Relaxed structures: C2/c PrNbO4(110) on C2/c BiVO4(110)

2 cells of PrNbO4(110) on 2 of BiVO4(110), with [1-10] along [1-10]; the film is strained by +3.5% and −4.8% in the plane and +1.3% along its normal. The learned potential PET-MAD placed the film on the substrate, for up to three pairs of terminations. DFT then relaxed up to 6 Å on each side of the interface, with the rest of the substrate held and the rest of the film rigid, and the same atoms of each slab alone.

The interface (16 Bi, 16 Nb, 128 O, 16 Pr and 16 V atoms), relaxed in r2SCAN+rVV10:
192
Lattice="-2.5544 6.323 0 -7.6664 -6.323 0 0 0 51.84" pbc="T T F"
O -4.667 -2.325 6.785
O -2.111 3.998 6.785
Bi -6.342 -4.201 7.019
Bi -3.786 2.122 7.019
O -8.31 -0.037 7.198
O -3.2 -0.037 7.198
O -5.653 1.022 7.662
O -0.542 1.022 7.662
V -8.828 -1.511 7.862
V -3.718 -1.511 7.862
O -7.395 -2.547 8.156
O -4.839 3.776 8.156
O -5.26 -4.105 8.87
O -2.704 2.218 8.87
V -6.404 1.169 9.161
V -1.294 1.169 9.161
O -9.644 -1.286 9.4
O -4.534 -1.286 9.4
O -7.072 -0.229 9.928
O -1.962 -0.229 9.928
O -7.771 -4.564 10.196
O -5.215 1.76 10.196
Bi -6.339 -2.432 10.256
Bi -3.783 3.891 10.256
Bi -8.916 0.146 11.506
Bi -3.806 0.146 11.506
O -5.08 -4.097 11.621
O -2.524 2.226 11.621
O -8.228 -2.155 11.849
O -3.117 -2.155 11.849
O -5.672 -1.178 12.281
O -3.116 5.145 12.281
V -6.385 2.811 12.638
V -1.274 2.811 12.638
O -7.664 -4.643 12.929
O -5.108 1.68 12.929
O -7.663 0.281 13.526
O -2.552 0.281 13.526
V -6.386 -0.85 13.817
V -1.275 -0.85 13.817
O -4.543 -3.183 14.173
O -1.988 3.14 14.173
O -7.099 -2.207 14.605
O -4.543 4.116 14.605
O -5.109 -0.305 14.849
O -2.553 6.018 14.849
Bi -6.386 -4.543 14.98
Bi -3.83 1.78 14.98
Bi -8.941 -1.89 16.154
Bi -3.831 -1.89 16.154
O -7.663 0.195 16.286
O -2.553 0.195 16.286
O -8.229 -4.226 16.529
O -5.673 2.097 16.529
O -5.674 -3.249 16.961
O -3.118 3.074 16.961
V -6.386 0.74 17.318
V -1.276 0.74 17.318
O -5.109 -0.391 17.609
O -2.553 5.932 17.609
O -7.664 -1.79 18.206
O -2.554 -1.79 18.206
V -6.387 -2.921 18.496
V -3.831 3.402 18.496
O -7.099 1.069 18.853
O -1.989 1.069 18.853
O -4.522 2.078 19.341
O -7.065 -4.232 19.368
O -5.055 -2.356 19.423
O -2.568 3.983 19.498
Bi -3.873 -0.341 19.645
Bi -9.044 -0.327 19.687
Bi -6.424 2.275 20.825
Bi -1.358 2.345 20.877
O -5.671 -0.024 21.089
O -8.018 -1.804 21.19
O -2.795 -1.725 21.25
O -0.524 -0.057 21.347
O -8.09 0.911 21.761
O -5.508 -2.606 21.91
V -6.536 -1.286 21.938
O -3.055 1.08 21.883
O -2.874 3.673 22.137
V -3.913 4.978 22.157
O -7.933 -4.232 22.971
O -5.293 2.47 23.001
V -6.419 -5.108 23.215
V -3.765 1.765 23.292
O -6.537 -0.999 23.633
Bi -4.179 -1.672 23.844
O -1.879 -1.195 23.835
O -9.128 -0.166 24.175
O -5.545 -4.09 24.276
O -4.191 0.437 24.25
O -2.788 2.705 24.46
Bi -8.36 -2.883 24.74
O -7.979 -4.669 25.956
O -4.01 -1.902 26.018
Pr -7.792 0.702 26.099
Pr -4.091 3.879 26.121
O -7.136 -1.675 26.598
O -3.344 1.6 26.877
O -1.838 3.73 26.864
O -5.647 0.353 27.05
Nb -1.563 1.353 27.33
Nb -5.374 -1.822 27.361
O -1.46 -0.496 27.52
O -5.364 -3.686 27.551
O -8.766 0.001 28.134
O -4.979 3.147 28.2
Nb -8.64 -1.83 28.413
Nb -4.795 1.307 28.475
O -8.421 -4.186 28.87
O -4.532 -1.135 28.918
O -6.933 -2.07 29.25
O -3.176 0.998 29.452
O -2.344 4.301 29.64
Pr -6.042 -4.45 29.733
Pr -2.218 -1.294 29.744
O -6.211 1.138 29.696
Pr -5.928 -0.803 31.072
O -8.385 -0.085 31.128
Pr -2.101 2.355 31.078
O -4.533 3.1 31.157
O -5.047 -3.16 31.535
O -1.214 0.001 31.535
O -7.426 -4.215 31.866
O -3.593 -1.054 31.866
Nb -9.745 -0.283 32.364
Nb -5.912 2.878 32.364
O -5.817 1.052 32.647
O -1.984 4.214 32.647
O -6.804 -1.589 33.158
O -2.971 1.572 33.158
Nb -6.718 -3.415 33.442
Nb -2.885 -0.253 33.442
O -9.036 0.515 33.94
O -5.203 3.677 33.94
O -5.03 -3.703 34.273
O -1.197 -0.541 34.273
O -8.062 -3.605 34.689
O -4.229 -0.443 34.689
Pr -6.69 0.271 34.743
Pr -2.857 3.433 34.743
Pr -7.869 -5.574 36.061
Pr -4.036 -2.413 36.061
O -6.504 -1.702 36.109
O -2.671 1.459 36.109
O -9.532 -1.602 36.534
O -5.699 1.559 36.534
O -8.078 0.504 36.866
O -4.245 3.666 36.866
Nb -7.842 -1.887 37.364
Nb -4.009 1.275 37.364
O -7.747 -3.713 37.646
O -3.914 -0.551 37.646
O -4.902 -3.193 38.157
O -1.069 -0.031 38.157
Nb -7.37 1.305 38.441
Nb -3.537 4.466 38.441
O -7.134 -1.088 38.94
O -3.301 2.074 38.94
O -5.682 1.017 39.273
O -1.849 4.178 39.273
Pr -4.787 -1.332 39.743
O -8.713 1.115 39.689
Pr -0.954 1.83 39.743
O -4.88 4.276 39.689
Pr -8.513 -0.855 41.1
Pr -4.68 2.307 41.1
O -4.56 -3.231 41.212
O -0.727 -0.069 41.212
O -7.548 -3.136 41.431
O -3.715 0.026 41.431
O -6.174 -1.056 42.103
O -2.34 2.106 42.103
Nb -5.948 -3.342 42.442
Nb -2.115 -0.18 42.442
O -8.396 1.089 42.667
O -4.562 4.251 42.667
O -9.17 -1.585 43.325
O -5.336 1.576 43.325
Nb -5.423 -0.301 43.7
Nb -1.59 2.861 43.7
O -5.067 -2.593 43.964
O -1.233 0.569 43.964
O -7.444 -3.687 44.234
O -3.611 -0.526 44.234
Pr -9.194 0.368 44.587
Pr -5.361 3.529 44.587
O -6.738 -0.157 44.962
O -2.905 3.005 44.962

The strained slab of C2/c PrNbO4(110) alone (16 Nb, 64 O and 16 Pr atoms), relaxed in r2SCAN+rVV10:
96
Lattice="-2.5544 6.323 0 -7.6664 -6.323 0 0 0 33.6" pbc="T T F"
O -7.8 -5.109 7.3
O -3.967 -1.947 7.3
Pr -7.943 0.657 7.717
Pr -4.11 3.819 7.717
O -7.113 -1.599 8.044
O -3.28 1.563 8.045
O -5.627 0.448 8.286
O -1.794 3.609 8.286
Nb -5.288 -1.813 8.566
Nb -1.454 1.349 8.566
O -5.367 -3.691 8.932
O -1.533 -0.529 8.932
O -8.747 -0.064 9.639
O -4.914 3.098 9.639
Nb -8.605 -1.958 9.819
Nb -4.772 1.203 9.819
O -8.371 -4.246 10.178
O -4.538 -1.084 10.178
O -6.999 -2.166 10.815
O -3.166 0.995 10.815
O -6.186 1.094 11.021
O -2.353 4.256 11.021
Pr -6.041 -4.441 11.15
Pr -2.208 -1.279 11.15
Pr -5.933 -0.815 12.465
Pr -2.1 2.346 12.465
O -8.365 -0.066 12.557
O -4.532 3.095 12.557
O -5.04 -3.162 12.934
O -1.207 0 12.934
O -7.42 -4.216 13.266
O -3.587 -1.055 13.266
Nb -9.738 -0.284 13.763
Nb -5.905 2.877 13.763
O -5.81 1.051 14.046
O -1.977 4.213 14.046
O -6.798 -1.591 14.557
O -2.965 1.571 14.557
Nb -6.712 -3.416 14.841
Nb -2.878 -0.254 14.841
O -9.03 0.514 15.339
O -5.197 3.676 15.339
O -5.023 -3.704 15.672
O -1.19 -0.542 15.672
O -8.055 -3.606 16.088
O -4.222 -0.445 16.088
Pr -6.683 0.27 16.142
Pr -2.85 3.432 16.142
Pr -7.862 -5.575 17.46
Pr -4.029 -2.414 17.46
O -6.497 -1.703 17.509
O -2.664 1.458 17.509
O -9.525 -1.603 17.933
O -5.692 1.558 17.933
O -8.072 0.503 18.265
O -4.238 3.665 18.265
Nb -7.836 -1.888 18.763
Nb -4.002 1.274 18.763
O -7.741 -3.714 19.046
O -3.908 -0.552 19.046
O -4.895 -3.194 19.557
O -1.062 -0.032 19.557
Nb -7.364 1.304 19.84
Nb -3.53 4.465 19.84
O -7.127 -1.089 20.339
O -3.294 2.072 20.339
O -5.675 1.016 20.672
O -1.842 4.177 20.672
Pr -4.781 -1.333 21.142
O -8.707 1.114 21.088
Pr -0.948 1.828 21.142
O -4.874 4.275 21.088
Pr -8.506 -0.856 22.499
Pr -4.673 2.305 22.499
O -4.553 -3.232 22.611
O -0.72 -0.07 22.611
O -7.541 -3.137 22.83
O -3.708 0.025 22.83
O -6.167 -1.057 23.503
O -2.334 2.105 23.503
Nb -5.942 -3.343 23.841
Nb -2.108 -0.181 23.841
O -8.389 1.088 24.066
O -4.556 4.25 24.066
O -9.163 -1.586 24.724
O -5.33 1.575 24.724
Nb -5.416 -0.302 25.099
Nb -1.583 2.86 25.099
O -5.06 -2.594 25.363
O -1.227 0.568 25.363
O -7.438 -3.688 25.633
O -3.604 -0.527 25.633
Pr -9.187 0.367 25.986
Pr -5.354 3.528 25.986
O -6.731 -0.158 26.361
O -2.898 3.004 26.361
